Relaxed surfaces of ReB3 (P63/mmc)

Miller indices refer to the conventional cell with roughly a = 5.2 Å, c = 6.3 Å. A slab's termination, or an adsorbate's site, needn't be the most stable one. Unless it was free, the lattice is the bulk crystal's, which may come from another functional.

A (11-22) slab (72 B and 24 Re atoms), relaxed in r2SCAN with the first 32 atoms held:
96
Lattice="7.9964 0 0 0 9.0394 0 0 0 25.0765" pbc="T T F"
B 0.03 0 11.214
B 4.02 1.514 11.223
B 0.022 3.006 11.223
B 4.028 4.52 11.214
B 0.022 6.033 11.223
B 4.02 7.526 11.223
Re 5.738 0 11.55
Re 1.74 4.52 11.55
Re 5.738 6.026 11.55
Re 1.74 7.533 11.55
B 3.45 0 11.885
B 7.456 1.514 11.876
B 3.457 3.006 11.876
B 7.448 4.52 11.885
B 3.457 6.033 11.876
B 7.456 7.526 11.876
B 2.325 0 13.191
B 6.315 1.514 13.2
B 2.317 3.006 13.2
B 6.323 4.52 13.191
B 2.317 6.033 13.2
B 6.315 7.526 13.2
Re 0.036 0 13.527
Re 4.035 1.507 13.527
Re 0.036 3.013 13.527
Re 4.035 4.52 13.527
B 5.745 0 13.862
B 1.754 1.514 13.853
B 5.752 3.006 13.853
B 1.746 4.52 13.862
B 5.752 6.033 13.853
B 1.754 7.526 13.853
B 3.325 0.02 7.261
B 7.324 4.5 7.261
B 7.362 1.465 7.354
B 3.364 3.055 7.354
B 3.355 6.004 7.363
B 6.758 6.029 7.431
B 2.759 7.53 7.431
B 7.353 7.555 7.363
B 6.679 0.026 7.579
B 2.681 4.494 7.579
B 2.814 1.533 7.674
B 6.812 2.987 7.674
Re 5.043 4.568 7.781
Re 1.063 6.035 7.78
Re 5.062 7.525 7.78
Re 1.045 8.991 7.781
B 5.67 0.06 9.146
B 1.696 1.544 9.126
B 5.694 2.976 9.126
B 1.672 4.46 9.146
B 5.727 6.058 9.234
B 1.729 7.501 9.234
Re 7.327 4.57 9.579
Re 3.329 8.99 9.579
Re 7.426 1.471 9.71
Re 3.428 3.049 9.71
B 1.117 0.008 9.886
B 5.143 1.516 9.871
B 1.145 3.003 9.871
B 5.115 4.512 9.886
B 1.151 6.005 9.896
B 5.15 7.554 9.896
B 0.625 1.485 15.18
B 4.623 3.034 15.18
B 0.659 4.528 15.19
B 4.629 6.036 15.205
B 0.631 7.523 15.205
B 4.658 9.032 15.19
Re 2.347 5.99 15.366
Re 6.345 7.569 15.366
Re 2.445 0.05 15.498
Re 6.443 4.47 15.498
B 4.045 1.539 15.842
B 0.047 2.981 15.842
B 4.102 4.58 15.93
B 0.104 8.979 15.93
B 0.08 6.063 15.95
B 4.078 7.496 15.95
Re 4.729 0.048 17.296
Re 0.713 1.515 17.297
Re 4.711 3.005 17.297
Re 0.731 4.472 17.296
B 6.958 6.053 17.402
B 2.96 7.507 17.402
B 3.093 4.546 17.498
B 7.091 9.013 17.498
B 3.015 1.509 17.645
B 7.013 3.011 17.645
B 6.417 1.484 17.713
B 2.419 3.035 17.713
B 2.41 5.985 17.722
B 6.408 7.575 17.722
B 6.447 4.539 17.815
B 2.449 9.02 17.815

A (10-11) slab (72 B and 24 Re atoms), relaxed in r2SCAN with the first 36 atoms held:
96
Lattice="7.9964 0 0 -3.4062 9.8664 0 0 0 25.388" pbc="T T F"
B 4.02 3.237 10.883
B 3.457 4.866 10.883
B 2.317 8.17 10.883
B 1.754 9.799 10.883
B 0.03 1.846 11.481
B -0.541 3.498 11.481
B -1.674 6.78 11.481
B -2.244 8.432 11.481
Re 5.738 1.981 11.788
Re 4.035 6.914 11.788
B 4.02 0.463 12.096
B 3.45 2.115 12.096
B 2.317 5.397 12.096
B 1.746 7.049 12.096
Re 1.74 0.601 12.392
Re 0.036 5.534 12.392
B 7.456 0.725 12.694
B 6.315 4.029 12.694
B 5.752 5.658 12.694
B 4.612 8.962 12.694
Re 4.035 4.153 12.996
Re 2.332 9.087 12.996
B 2.325 2.639 13.292
B 1.754 4.291 13.292
B 0.622 7.572 13.292
B 0.051 9.224 13.292
Re 0.036 2.773 13.6
Re -1.667 7.706 13.6
B 6.315 1.256 13.907
B 5.745 2.908 13.907
B 4.612 6.189 13.907
B 4.042 7.841 13.907
B 1.754 1.517 14.505
B 0.614 4.821 14.505
B 0.051 6.451 14.505
B -1.089 9.755 14.505
B -2.277 6.644 7.335
B -2.796 8.165 7.329
B 3.466 0.302 7.84
B 2.877 1.819 7.824
B 1.68 5.273 7.837
B 1.195 6.826 7.852
B 5.052 5.343 8.084
B 3.876 8.786 8.067
Re 1.125 0.312 8.354
Re -0.633 5.374 8.355
B 6.897 0.485 8.528
B 5.712 3.87 8.534
B 1.657 2.432 8.832
B 1.096 4.045 8.849
Re 3.387 3.946 8.867
Re 1.715 8.861 8.861
B -0.543 8.985 8.938
B 0.007 7.382 8.963
Re -0.566 2.565 9.497
Re -2.276 7.492 9.505
B 5.724 1.067 9.603
B 5.147 2.684 9.597
B 4.02 5.985 9.564
B 3.465 7.642 9.566
Re 3.434 1.178 10.038
Re 1.726 6.127 10.035
B 1.157 1.331 10.279
B 0.027 4.595 10.281
B -0.571 6.25 10.273
B -1.704 9.53 10.268
B 5.748 0.159 15.108
B 4.617 3.423 15.109
B 4.072 5.091 15.12
B 2.939 8.371 15.115
Re 2.34 3.576 15.35
Re 0.642 8.494 15.353
B 0.627 2.07 15.791
B 0.05 3.687 15.785
B -1.097 6.979 15.822
B -1.652 8.635 15.824
Re 6.34 2.189 15.891
Re 4.644 7.128 15.883
B 2.911 5.635 16.45
B 2.361 7.239 16.425
B 4.679 0.709 16.539
Re 2.387 0.808 16.521
Re 0.653 5.76 16.527
B 4.118 2.322 16.556
B 0.062 0.884 16.854
B -1.122 4.269 16.86
Re 4.649 4.442 17.034
Re 3.001 9.246 17.033
B -1.508 5.834 17.321
B -2.684 9.277 17.304
B 2.308 4.452 17.548
B 1.173 7.794 17.536
B 2.897 2.935 17.564
B 0.688 9.347 17.551
B 5.164 6.456 18.059
B 4.645 7.977 18.053

A (10-12) slab (60 B and 20 Re atoms), relaxed in r2SCAN with the first 30 atoms held:
80
Lattice="5.2189 0 0 0 10.8819 0 0 0 27.1016" pbc="T T F"
B 0.874 4.63 11.45
B 4.345 4.63 11.45
B 1.736 10.071 11.45
B 3.483 10.071 11.45
Re 0 6.719 11.873
B 1.748 3.373 12.293
B 3.471 3.373 12.293
B 0.862 8.814 12.293
B 4.357 8.814 12.293
Re 0 0.027 12.712
B 0.874 2.116 13.135
B 4.345 2.116 13.135
B 1.736 7.557 13.135
B 3.483 7.557 13.135
Re 0 4.216 13.551
Re 2.609 9.657 13.551
B 1.736 0.876 13.966
B 3.483 0.876 13.966
B 0.874 6.317 13.966
B 4.345 6.317 13.966
Re 2.609 2.965 14.39
B 1.748 5.06 14.809
B 3.471 5.06 14.809
B 0.862 10.5 14.809
B 4.357 10.5 14.809
Re 2.609 7.154 15.228
B 0.874 3.802 15.652
B 4.345 3.802 15.652
B 1.736 9.243 15.652
B 3.483 9.243 15.652
B 1.808 0.121 7.322
B 3.411 0.121 7.322
Re 0 7.744 7.912
B 0.889 9.702 7.876
B 4.33 9.702 7.876
B 1.68 4.369 8.157
B 3.539 4.369 8.157
Re 0 0.838 8.573
B 0.875 2.979 8.624
B 4.343 2.979 8.624
Re 2.609 6.148 8.643
B 1.758 8.417 8.796
B 3.461 8.417 8.796
Re 2.609 10.513 9.482
B 1.747 1.739 9.669
B 3.472 1.739 9.669
B 0.864 7.164 9.743
B 4.355 7.164 9.743
Re 2.609 3.787 10.318
B 0.868 0.437 10.59
B 4.351 0.437 10.59
B 1.737 5.862 10.602
B 3.482 5.862 10.602
Re 0 2.525 10.789
Re 2.609 7.931 10.905
Re 2.609 0.518 16.234
Re 0 5.963 16.201
B 1.713 2.55 16.484
B 3.506 2.55 16.484
B 0.87 8.02 16.524
B 4.349 8.02 16.524
Re 0 10.075 16.804
B 1.743 6.705 17.278
B 3.475 6.705 17.278
B 0.851 1.296 17.44
B 4.368 1.296 17.44
Re 0 3.474 17.672
B 0.857 5.459 18.295
B 4.362 5.459 18.295
B 1.736 0.107 18.405
B 3.483 0.107 18.405
Re 2.609 2.254 18.392
Re 0 7.628 18.592
B 1.778 4.199 18.994
B 3.44 4.199 18.994
Re 2.609 6.325 19.142
B 0.828 9.719 19.145
B 4.391 9.719 19.145
B 1.79 8.348 19.551
B 3.429 8.348 19.551

A (11-23) slab (84 B and 28 Re atoms), relaxed in r2SCAN with the first 40 atoms held:
112
Lattice="9.0394 0 0 4.5197 9.8989 0 0 0 25.5713" pbc="T T F"
B 4.52 8.097 11.125
B 7.526 8.107 11.117
B 10.553 8.107 11.117
Re 3.013 0.508 11.253
Re 9.039 0.508 11.253
B 3.006 2.807 11.388
B 6.033 2.807 11.388
B 9.039 2.817 11.381
B 1.514 2.126 11.916
B 4.52 2.116 11.923
B 7.526 2.126 11.916
Re 4.52 4.425 12.051
Re 10.546 4.425 12.051
B 4.52 6.734 12.179
B 7.526 6.725 12.187
B 10.553 6.725 12.187
B 3.006 6.043 12.714
B 6.033 6.043 12.714
B 9.039 6.034 12.722
Re 9.039 8.343 12.85
Re 12.053 8.343 12.85
B 1.514 0.744 12.985
B 7.526 0.744 12.985
B 4.52 0.753 12.978
B 3.006 0.062 13.513
B 6.033 0.062 13.513
B 9.039 0.053 13.52
Re 6.026 2.362 13.648
Re 9.039 2.362 13.648
B 3.006 4.661 13.784
B 6.033 4.661 13.784
B 9.039 4.671 13.776
B 4.52 3.97 14.319
B 7.526 3.98 14.311
B 10.553 3.98 14.311
Re 4.52 6.279 14.447
Re 7.533 6.279 14.447
B 4.52 8.588 14.575
B 7.526 8.579 14.582
B 10.553 8.579 14.582
B 2.999 2.746 7.029
Re 1.629 1.045 7.486
Re 4.289 1.067 7.465
B 1.48 3.142 7.52
B 4.531 3.174 7.46
B 7.54 3.194 7.502
B 6.076 2.45 7.73
B 9.001 2.42 7.675
B 10.547 6.385 8.127
Re 3.024 4.698 8.243
Re 9.067 4.665 8.244
B 6.006 7.015 8.249
B 9.015 6.97 8.195
B 12.078 6.958 8.284
B 4.564 6.268 8.441
B 7.496 6.349 8.498
B 8.953 0.943 8.766
B 6.043 0.957 8.751
Re 4.559 8.518 8.989
Re 10.55 8.495 9.019
B 2.995 0.984 9.056
B 4.533 0.241 9.429
B 7.499 0.287 9.424
B 1.482 0.285 9.473
B 4.573 4.932 9.731
B 7.497 4.931 9.699
Re 7.57 2.548 9.776
Re 4.543 2.613 9.752
B 10.576 4.947 9.809
B 3.021 4.21 10.314
B 6.051 4.22 10.303
B 9.022 4.188 10.304
Re 9.096 6.435 10.475
Re 5.977 6.5 10.592
B 6.03 8.782 10.582
B 9.015 8.782 10.55
B 12.052 8.795 10.58
Re 1.462 0.308 15.108
B 9.015 7.862 15.147
B 12.036 7.858 15.109
Re 4.553 0.328 15.218
B 6.06 7.875 15.166
B 7.552 2.55 15.338
B 1.532 2.58 15.406
B 4.49 2.592 15.364
B 6.061 1.817 15.851
Re 3.026 4.177 15.892
B 2.965 1.87 16.048
B 9.112 1.875 16.007
Re 9.005 4.197 15.975
B 3.005 6.483 16.323
B 6.046 6.523 16.337
B 8.956 6.567 16.397
Re 10.537 8.141 16.662
Re 4.511 8.166 16.663
B 7.545 5.835 16.833
B 4.527 5.866 16.93
B 10.508 5.851 16.948
B 2.975 0.457 17.183
B 9.059 0.512 17.221
Re 4.655 2.128 17.41
Re 7.481 2.05 17.377
B 5.994 9.688 17.412
B 12.071 9.692 17.374
B 9.003 9.727 17.478
B 6.027 0.345 17.578
B 4.624 4.428 17.93
B 7.535 4.372 17.862
B 6.067 3.637 17.979
B 10.608 4.601 18.169
B 3.101 4.202 18.263
B 9.068 4.278 18.272
